Relaxed surfaces of Bi2Ir2O7 (Fd-3m)

Miller indices refer to the conventional cell with roughly a = 10.3 Å. A slab's termination, or an adsorbate's site, needn't be the most stable one. Unless it was free, the lattice is the bulk crystal's, which may come from another functional.

A (111) slab (8 Bi, 8 Ir and 28 O atoms), relaxed in RPBE with the first 18 atoms held:
44
Lattice="7.4295 0 0 -3.7148 6.4342 0 0 0 25.0758" pbc="T T F"
Bi 0 0 10.748
Bi 3.715 0 10.748
Bi -1.857 3.217 10.748
Ir 1.857 3.217 10.748
O -1.857 5.362 11.506
O 0.335 2.338 11.78
O 3.38 2.338 11.78
O 1.857 4.975 11.78
O 4.05 0.193 13.296
O 7.094 0.193 13.296
O 5.572 2.83 13.296
Ir 0 2.145 13.781
Ir 3.715 2.145 13.781
Bi -1.857 5.362 13.781
Ir 1.857 5.362 13.781
O 1.857 1.459 14.265
O 0.335 4.096 14.265
O 3.38 4.096 14.265
O 0.381 2.364 7.332
O 3.334 2.364 7.332
O 1.857 4.922 7.332
Bi 5.572 1.072 7.572
Ir 1.857 1.154 7.84
Ir 0.071 4.249 7.84
Ir 3.644 4.249 7.84
O -1.857 3.552 8.228
O -3.425 6.267 8.228
O -0.29 6.267 8.228
O 5.572 1.072 9.718
O 1.857 1.419 9.792
O 0.3 4.116 9.792
O 3.415 4.116 9.792
O -0.315 1.963 15.749
O 4.03 1.963 15.749
O 1.857 5.726 15.749
O -1.857 5.362 16.005
Bi 1.857 1.115 16.839
Ir 5.572 1.072 16.796
Bi 0.037 4.268 16.839
Bi 3.678 4.268 16.839
O 1.857 3.217 17.645
O 4.087 0.215 17.721
O 7.058 0.215 17.721
O 5.572 2.788 17.721

A (111) slab with H added as an adsorbate (8 Bi, 1 H, 8 Ir and 28 O atoms), relaxed in RPBE with the first 32 atoms held:
45
Lattice="7.4295 0 0 -3.7148 6.4342 0 0 0 25.0758" pbc="T T F"
O 0.381 2.364 6.082
O 3.334 2.364 6.082
O 1.857 4.922 6.082
Bi 5.572 1.072 6.322
Ir 1.857 1.154 6.59
Ir 0.071 4.249 6.59
Ir 3.644 4.249 6.59
O -1.857 3.552 6.978
O -3.425 6.267 6.978
O -0.29 6.267 6.978
O 5.572 1.072 8.468
O 1.857 1.419 8.542
O 0.3 4.116 8.542
O 3.415 4.116 8.542
Bi 0 0 9.498
Bi 3.715 0 9.498
Bi -1.857 3.217 9.498
Ir 1.857 3.217 9.498
O -1.857 5.362 10.256
O 0.335 2.338 10.53
O 3.38 2.338 10.53
O 1.857 4.975 10.53
O 4.05 0.193 12.046
O 7.094 0.193 12.046
O 5.572 2.83 12.046
Ir 0 2.145 12.531
Ir 3.715 2.145 12.531
Bi -1.857 5.362 12.531
Ir 1.857 5.362 12.531
O 1.857 1.459 13.015
O 0.335 4.096 13.015
O 3.38 4.096 13.015
O 4.057 1.943 14.499
O -0.29 1.977 14.503
O 1.86 5.759 14.5
O -1.897 5.342 14.775
Ir 5.631 1.107 15.508
Bi 3.597 4.243 15.521
Bi 1.703 1.089 15.591
Bi -0.076 4.136 15.6
O 1.788 3.178 16.43
O 7.133 0.225 16.464
O 5.619 2.842 16.469
O 4.141 0.248 16.647
H 4.361 0.401 17.582

A (111) slab (8 Bi, 8 Ir and 28 O atoms), relaxed in RPBE with the first 32 atoms held:
44
Lattice="7.4295 0 0 -3.7148 6.4342 0 0 0 25.0758" pbc="T T F"
O 0.381 2.364 6.082
O 3.334 2.364 6.082
O 1.857 4.922 6.082
Bi 5.572 1.072 6.322
Ir 1.857 1.154 6.59
Ir 0.071 4.249 6.59
Ir 3.644 4.249 6.59
O -1.857 3.552 6.978
O -3.425 6.267 6.978
O -0.29 6.267 6.978
O 5.572 1.072 8.468
O 1.857 1.419 8.542
O 0.3 4.116 8.542
O 3.415 4.116 8.542
Bi 0 0 9.498
Bi 3.715 0 9.498
Bi -1.857 3.217 9.498
Ir 1.857 3.217 9.498
O -1.857 5.362 10.256
O 0.335 2.338 10.53
O 3.38 2.338 10.53
O 1.857 4.975 10.53
O 4.05 0.193 12.046
O 7.094 0.193 12.046
O 5.572 2.83 12.046
Ir 0 2.145 12.531
Ir 3.715 2.145 12.531
Bi -1.857 5.362 12.531
Ir 1.857 5.362 12.531
O 1.857 1.459 13.015
O 0.335 4.096 13.015
O 3.38 4.096 13.015
O 4.044 1.918 14.493
O -0.36 1.973 14.493
O 1.89 5.759 14.493
O -1.858 5.361 14.772
Bi 2.144 1.115 15.614
Ir 5.572 1.072 15.561
Bi -0.108 4.02 15.614
Bi 3.536 4.518 15.615
O 1.857 3.218 16.383
O 7.001 0.174 16.533
O 4.08 0.285 16.533
O 5.636 2.759 16.533

A (111) slab with OH added as an adsorbate (8 Bi, 1 H, 8 Ir and 29 O atoms), relaxed in RPBE with the first 30 atoms held:
46
Lattice="7.4295 0 0 -3.7148 6.4342 0 0 0 25.0758" pbc="T T F"
O 4.087 0.215 6.105
O 7.058 0.215 6.105
O 5.572 2.788 6.105
O 1.857 3.217 6.18
Bi 1.857 1.115 6.987
Ir 5.572 1.072 7.03
Bi 0.037 4.268 6.987
Bi 3.678 4.268 6.987
O -1.857 5.362 7.821
O -0.315 1.963 8.077
O 4.03 1.963 8.077
O 1.857 5.726 8.077
O 1.857 1.459 9.56
O 0.335 4.096 9.56
O 3.38 4.096 9.56
Ir 0 2.145 10.045
Ir 3.715 2.145 10.045
Bi -1.857 5.362 10.045
Ir 1.857 5.362 10.045
O 4.05 0.193 10.53
O 7.094 0.193 10.53
O 5.572 2.83 10.53
O 0.335 2.338 12.046
O 3.38 2.338 12.046
O 1.857 4.975 12.046
O -1.857 5.362 12.32
Bi 0 0 13.078
Bi 3.715 0 13.078
Bi -1.857 3.217 13.078
Ir 1.857 3.217 13.078
O 1.856 1.433 14.026
O 0.312 4.108 14.025
O 5.585 1.08 14.115
O 3.385 4.1 14.079
O -1.799 3.611 15.6
O -3.346 6.289 15.601
O -0.252 6.288 15.586
Ir 1.913 1.188 15.962
Ir 0.129 4.279 15.962
Ir 3.76 4.315 16.064
Bi 5.581 1.079 16.271
O 0.454 2.407 16.47
O 3.402 2.37 16.474
O 1.897 4.977 16.474
O 4.32 4.637 17.938
H 3.655 4.236 18.525

A (111) slab (8 Bi, 8 Ir and 28 O atoms), relaxed in RPBE with the first 30 atoms held:
44
Lattice="7.4295 0 0 -3.7148 6.4342 0 0 0 25.0758" pbc="T T F"
O 4.087 0.215 6.105
O 7.058 0.215 6.105
O 5.572 2.788 6.105
O 1.857 3.217 6.18
Bi 1.857 1.115 6.987
Ir 5.572 1.072 7.03
Bi 0.037 4.268 6.987
Bi 3.678 4.268 6.987
O -1.857 5.362 7.821
O -0.315 1.963 8.077
O 4.03 1.963 8.077
O 1.857 5.726 8.077
O 1.857 1.459 9.56
O 0.335 4.096 9.56
O 3.38 4.096 9.56
Ir 0 2.145 10.045
Ir 3.715 2.145 10.045
Bi -1.857 5.362 10.045
Ir 1.857 5.362 10.045
O 4.05 0.193 10.53
O 7.094 0.193 10.53
O 5.572 2.83 10.53
O 0.335 2.338 12.046
O 3.38 2.338 12.046
O 1.857 4.975 12.046
O -1.857 5.362 12.32
Bi 0 0 13.078
Bi 3.715 0 13.078
Bi -1.857 3.217 13.078
Ir 1.857 3.217 13.078
O 1.856 1.42 14.035
O 0.301 4.114 14.035
O 3.414 4.117 14.033
O 5.569 1.071 14.107
O -1.855 3.558 15.591
O -3.42 6.267 15.591
O -0.284 6.269 15.61
Ir 1.856 1.158 15.989
Ir 0.074 4.246 15.989
Ir 3.652 4.253 15.984
Bi 5.546 1.059 16.252
O 0.385 2.367 16.493
O 3.337 2.368 16.5
O 1.863 4.921 16.5

A (111) slab (8 Bi, 8 Ir and 28 O atoms), relaxed in RPBE with the first 22 atoms held:
44
Lattice="7.4295 0 0 -3.7148 6.4342 0 0 0 25.0758" pbc="T T F"
O 0.381 2.364 6.082
O 3.334 2.364 6.082
O 1.857 4.922 6.082
Bi 5.572 1.072 6.322
Ir 1.857 1.154 6.59
Ir 0.071 4.249 6.59
Ir 3.644 4.249 6.59
O -1.857 3.552 6.978
O -3.425 6.267 6.978
O -0.29 6.267 6.978
O 5.572 1.072 8.468
O 1.857 1.419 8.542
O 0.3 4.116 8.542
O 3.415 4.116 8.542
Bi 0 0 9.498
Bi 3.715 0 9.498
Bi -1.857 3.217 9.498
Ir 1.857 3.217 9.498
O -1.857 5.362 10.256
O 0.335 2.338 10.53
O 3.38 2.338 10.53
O 1.857 4.975 10.53
O 4.059 0.199 12.056
O 7.085 0.199 12.056
O 5.572 2.819 12.056
Ir 0.001 2.145 12.546
Ir 3.714 2.145 12.546
Ir 1.857 5.361 12.546
Bi -1.857 5.362 12.622
O 1.857 1.469 13.063
O 0.343 4.091 13.063
O 3.372 4.091 13.063
O -0.317 1.962 14.516
O 4.032 1.962 14.516
O 1.857 5.728 14.516
O -1.857 5.362 14.806
Bi 1.857 1.124 15.629
Ir 5.572 1.072 15.561
Bi 0.044 4.264 15.629
Bi 3.67 4.264 15.629
O 1.857 3.217 16.448
O 4.087 0.215 16.491
O 7.058 0.215 16.491
O 5.572 2.788 16.491

A (111) slab with O added as an adsorbate (8 Bi, 8 Ir and 29 O atoms), relaxed in RPBE with the first 22 atoms held:
45
Lattice="7.4295 0 0 -3.7148 6.4342 0 0 0 25.0758" pbc="T T F"
O 4.087 0.215 6.105
O 7.058 0.215 6.105
O 5.572 2.788 6.105
O 1.857 3.217 6.18
Bi 1.857 1.115 6.987
Ir 5.572 1.072 7.03
Bi 0.037 4.268 6.987
Bi 3.678 4.268 6.987
O -1.857 5.362 7.821
O -0.315 1.963 8.077
O 4.03 1.963 8.077
O 1.857 5.726 8.077
O 1.857 1.459 9.56
O 0.335 4.096 9.56
O 3.38 4.096 9.56
Ir 0 2.145 10.045
Ir 3.715 2.145 10.045
Bi -1.857 5.362 10.045
Ir 1.857 5.362 10.045
O 4.05 0.193 10.53
O 7.094 0.193 10.53
O 5.572 2.83 10.53
O 0.32 2.345 12.054
O 3.406 2.323 12.058
O 1.844 4.985 12.054
O -1.891 5.381 12.455
Bi 7.378 0.03 13.06
Bi -1.833 3.207 13.134
Ir 1.851 3.221 13.068
Bi 0.02 6.418 13.134
O 1.856 1.438 14.019
O 3.397 4.108 14.019
O 0.341 4.092 14.138
O 5.528 1.098 14.185
O -1.942 3.628 15.622
O -3.493 6.306 15.596
O -0.399 6.302 15.622
Ir 1.771 1.208 15.955
Ir 3.554 4.297 15.955
Ir -0.106 4.35 16.145
Bi 5.585 1.065 16.335
O 0.261 2.375 16.44
O 1.789 5.02 16.44
O 3.228 2.426 16.451
O -0.554 4.609 17.856

A (111) slab (8 Bi, 8 Ir and 28 O atoms), relaxed in RPBE with the first 22 atoms held:
44
Lattice="7.4295 0 0 -3.7148 6.4342 0 0 0 25.0758" pbc="T T F"
O 4.087 0.215 6.105
O 7.058 0.215 6.105
O 5.572 2.788 6.105
O 1.857 3.217 6.18
Bi 1.857 1.115 6.987
Ir 5.572 1.072 7.03
Bi 0.037 4.268 6.987
Bi 3.678 4.268 6.987
O -1.857 5.362 7.821
O -0.315 1.963 8.077
O 4.03 1.963 8.077
O 1.857 5.726 8.077
O 1.857 1.459 9.56
O 0.335 4.096 9.56
O 3.38 4.096 9.56
Ir 0 2.145 10.045
Ir 3.715 2.145 10.045
Bi -1.857 5.362 10.045
Ir 1.857 5.362 10.045
O 4.05 0.193 10.53
O 7.094 0.193 10.53
O 5.572 2.83 10.53
O 0.329 2.327 12.06
O 3.382 2.337 12.06
O 1.864 4.986 12.06
O -1.87 5.369 12.459
Bi 3.725 0.02 13.11
Bi 7.392 0.022 13.055
Ir 1.854 3.219 13.087
Bi 5.56 3.198 13.11
O 1.855 1.43 14.046
O 0.297 4.118 14.042
O 3.404 4.112 14.046
O 5.569 1.074 14.162
O -1.867 3.564 15.602
O -3.443 6.277 15.644
O -0.305 6.269 15.602
Ir 1.848 1.165 15.998
Ir 0.051 4.26 15.991
Ir 3.63 4.251 15.998
Bi 5.614 1.048 16.295
O 0.369 2.374 16.513
O 3.317 2.374 16.497
O 1.843 4.928 16.513

A (111) slab with O2H added as an adsorbate (8 Bi, 1 H, 8 Ir and 30 O atoms), relaxed in RPBE with the first 22 atoms held:
47
Lattice="7.4295 0 0 -3.7148 6.4342 0 0 0 25.0758" pbc="T T F"
O 4.087 0.215 6.105
O 7.058 0.215 6.105
O 5.572 2.788 6.105
O 1.857 3.217 6.18
Bi 1.857 1.115 6.987
Ir 5.572 1.072 7.03
Bi 0.037 4.268 6.987
Bi 3.678 4.268 6.987
O -1.857 5.362 7.821
O -0.315 1.963 8.077
O 4.03 1.963 8.077
O 1.857 5.726 8.077
O 1.857 1.459 9.56
O 0.335 4.096 9.56
O 3.38 4.096 9.56
Ir 0 2.145 10.045
Ir 3.715 2.145 10.045
Bi -1.857 5.362 10.045
Ir 1.857 5.362 10.045
O 4.05 0.193 10.53
O 7.094 0.193 10.53
O 5.572 2.83 10.53
O 0.315 2.344 12.047
O 3.389 2.32 12.04
O 1.849 4.968 12.042
O -1.849 5.396 12.457
Ir 1.859 3.21 13.04
Bi -1.815 3.208 13.129
Bi 0.052 6.405 13.133
Bi 3.679 6.391 13.155
O 1.871 1.433 14.006
O 3.39 4.099 14.05
O 0.309 4.091 14.081
O 5.582 1.129 14.2
O -3.385 6.32 15.578
O -0.318 6.324 15.619
O -1.871 3.625 15.656
Ir 1.864 1.208 15.935
Ir 3.661 4.339 16.052
Ir 0.016 4.375 16.141
O 1.841 5.065 16.207
Bi 5.625 1.207 16.349
O 0.364 2.403 16.405
O 3.324 2.406 16.482
O -0.389 4.605 17.854
O 4.084 4.714 17.933
H 3.601 4.091 18.507

A (111) slab with H added as an adsorbate (8 Bi, 1 H, 8 Ir and 28 O atoms), relaxed in RPBE with the first 22 atoms held:
45
Lattice="7.4295 0 0 -3.7148 6.4342 0 0 0 25.0758" pbc="T T F"
O 0.381 2.364 6.082
O 3.334 2.364 6.082
O 1.857 4.922 6.082
Bi 5.572 1.072 6.322
Ir 1.857 1.154 6.59
Ir 0.071 4.249 6.59
Ir 3.644 4.249 6.59
O -1.857 3.552 6.978
O -3.425 6.267 6.978
O -0.29 6.267 6.978
O 5.572 1.072 8.468
O 1.857 1.419 8.542
O 0.3 4.116 8.542
O 3.415 4.116 8.542
Bi 0 0 9.498
Bi 3.715 0 9.498
Bi -1.857 3.217 9.498
Ir 1.857 3.217 9.498
O -1.857 5.362 10.256
O 0.335 2.338 10.53
O 3.38 2.338 10.53
O 1.857 4.975 10.53
O 4.061 0.2 12.051
O 7.09 0.198 12.056
O 5.578 2.828 12.051
Ir 0.011 2.152 12.52
Ir 1.862 5.37 12.538
Ir 3.727 2.136 12.559
Bi -1.814 5.323 12.623
O 0.335 4.096 13.027
O 1.861 1.471 13.068
O 3.37 4.092 13.084
O 4.054 1.896 14.52
O -0.304 1.995 14.508
O 1.865 5.764 14.508
O -1.901 5.335 14.822
Ir 5.625 1.102 15.52
Bi 1.811 1.143 15.564
Bi 3.506 4.422 15.575
Bi -0.148 4.058 15.718
O 7.134 0.196 16.459
O 1.776 3.185 16.476
O 5.643 2.791 16.555
O 4.13 0.258 16.673
H 4.306 0.517 17.595

A (111) slab (8 Bi, 8 Ir and 28 O atoms), relaxed in RPBE with the first 22 atoms held:
44
Lattice="7.4295 0 0 -3.7148 6.4342 0 0 0 25.0758" pbc="T T F"
O 0.381 2.364 6.082
O 3.334 2.364 6.082
O 1.857 4.922 6.082
Bi 5.572 1.072 6.322
Ir 1.857 1.154 6.59
Ir 0.071 4.249 6.59
Ir 3.644 4.249 6.59
O -1.857 3.552 6.978
O -3.425 6.267 6.978
O -0.29 6.267 6.978
O 5.572 1.072 8.468
O 1.857 1.419 8.542
O 0.3 4.116 8.542
O 3.415 4.116 8.542
Bi 0 0 9.498
Bi 3.715 0 9.498
Bi -1.857 3.217 9.498
Ir 1.857 3.217 9.498
O -1.857 5.362 10.256
O 0.335 2.338 10.53
O 3.38 2.338 10.53
O 1.857 4.975 10.53
O 7.085 0.194 12.049
O 4.056 0.202 12.05
O 5.576 2.821 12.05
Ir 0.003 2.148 12.532
Ir 3.711 2.145 12.533
Ir 1.86 5.358 12.532
Bi -1.856 5.357 12.644
O 1.863 1.467 13.04
O 0.341 4.087 13.041
O 3.37 4.097 13.04
O 4.041 1.916 14.5
O -0.363 1.976 14.499
O 1.896 5.761 14.499
O -1.862 5.356 14.832
Ir 5.571 1.072 15.564
Bi 2.162 1.127 15.656
Bi -0.111 3.993 15.662
Bi 3.514 4.532 15.664
O 1.854 3.212 16.452
O 6.999 0.176 16.551
O 4.084 0.291 16.552
O 5.639 2.754 16.553

A (111) slab with OH added as an adsorbate (8 Bi, 1 H, 8 Ir and 29 O atoms), relaxed in RPBE with the first 22 atoms held:
46
Lattice="7.4295 0 0 -3.7148 6.4342 0 0 0 25.0758" pbc="T T F"
O 4.087 0.215 6.105
O 7.058 0.215 6.105
O 5.572 2.788 6.105
O 1.857 3.217 6.18
Bi 1.857 1.115 6.987
Ir 5.572 1.072 7.03
Bi 0.037 4.268 6.987
Bi 3.678 4.268 6.987
O -1.857 5.362 7.821
O -0.315 1.963 8.077
O 4.03 1.963 8.077
O 1.857 5.726 8.077
O 1.857 1.459 9.56
O 0.335 4.096 9.56
O 3.38 4.096 9.56
Ir 0 2.145 10.045
Ir 3.715 2.145 10.045
Bi -1.857 5.362 10.045
Ir 1.857 5.362 10.045
O 4.05 0.193 10.53
O 7.094 0.193 10.53
O 5.572 2.83 10.53
O 0.334 2.328 12.052
O 3.381 2.327 12.052
O 1.857 4.998 12.055
O -1.858 5.332 12.46
Bi 0.006 0.026 13.135
Bi 3.711 0.024 13.131
Ir 1.857 3.213 13.064
Bi 5.571 3.167 13.087
O 0.315 4.102 14.025
O 3.401 4.101 14.025
O 1.858 1.455 14.088
O 5.572 1.032 14.181
O -1.857 3.496 15.584
O -3.402 6.182 15.613
O -0.31 6.182 15.615
Ir 0.07 4.168 15.964
Ir 3.647 4.171 15.963
Ir 1.857 1.022 16.084
Bi 5.564 1.026 16.324
O 0.351 2.298 16.495
O 3.365 2.298 16.492
O 1.858 4.828 16.473
O 1.857 0.37 17.957
H 1.844 1.145 18.546

A (111) slab with O added as an adsorbate (8 Bi, 8 Ir and 29 O atoms), relaxed in RPBE with the first 30 atoms held:
45
Lattice="7.4295 0 0 -3.7148 6.4342 0 0 0 25.0758" pbc="T T F"
O 4.087 0.215 6.105
O 7.058 0.215 6.105
O 5.572 2.788 6.105
O 1.857 3.217 6.18
Bi 1.857 1.115 6.987
Ir 5.572 1.072 7.03
Bi 0.037 4.268 6.987
Bi 3.678 4.268 6.987
O -1.857 5.362 7.821
O -0.315 1.963 8.077
O 4.03 1.963 8.077
O 1.857 5.726 8.077
O 1.857 1.459 9.56
O 0.335 4.096 9.56
O 3.38 4.096 9.56
Ir 0 2.145 10.045
Ir 3.715 2.145 10.045
Bi -1.857 5.362 10.045
Ir 1.857 5.362 10.045
O 4.05 0.193 10.53
O 7.094 0.193 10.53
O 5.572 2.83 10.53
O 0.335 2.338 12.046
O 3.38 2.338 12.046
O 1.857 4.975 12.046
O -1.857 5.362 12.32
Bi 0 0 13.078
Bi 3.715 0 13.078
Bi -1.857 3.217 13.078
Ir 1.857 3.217 13.078
O 1.868 1.428 14.019
O 3.412 4.103 14.019
O 5.548 1.087 14.122
O 0.349 4.088 14.134
O -1.93 3.617 15.614
O -3.469 6.292 15.578
O -0.383 6.297 15.614
Ir 1.787 1.197 15.956
Ir 3.571 4.288 15.956
Ir -0.091 4.342 16.132
Bi 5.575 1.071 16.286
O 0.274 2.366 16.427
O 1.803 5.013 16.427
O 3.243 2.417 16.455
O -0.538 4.6 17.843

A (111) slab with Cl added as an adsorbate (8 Bi, 1 Cl, 8 Ir and 28 O atoms), relaxed in RPBE with the first 30 atoms held:
45
Lattice="7.4295 0 0 -3.7148 6.4342 0 0 0 25.0758" pbc="T T F"
O 4.087 0.215 6.105
O 7.058 0.215 6.105
O 5.572 2.788 6.105
O 1.857 3.217 6.18
Bi 1.857 1.115 6.987
Ir 5.572 1.072 7.03
Bi 0.037 4.268 6.987
Bi 3.678 4.268 6.987
O -1.857 5.362 7.821
O -0.315 1.963 8.077
O 4.03 1.963 8.077
O 1.857 5.726 8.077
O 1.857 1.459 9.56
O 0.335 4.096 9.56
O 3.38 4.096 9.56
Ir 0 2.145 10.045
Ir 3.715 2.145 10.045
Bi -1.857 5.362 10.045
Ir 1.857 5.362 10.045
O 4.05 0.193 10.53
O 7.094 0.193 10.53
O 5.572 2.83 10.53
O 0.335 2.338 12.046
O 3.38 2.338 12.046
O 1.857 4.975 12.046
O -1.857 5.362 12.32
Bi 0 0 13.078
Bi 3.715 0 13.078
Bi -1.857 3.217 13.078
Ir 1.857 3.217 13.078
O 1.859 1.438 14.027
O 0.316 4.11 14.025
O 5.584 1.076 14.115
O 3.387 4.099 14.074
O -1.794 3.618 15.581
O -3.34 6.293 15.588
O -0.256 6.289 15.588
Ir 1.916 1.197 15.959
Ir 0.125 4.282 15.957
Ir 3.767 4.317 16.055
Bi 5.579 1.049 16.283
O 0.454 2.41 16.456
O 3.407 2.37 16.454
O 1.897 4.982 16.452
Cl 4.47 4.726 18.251
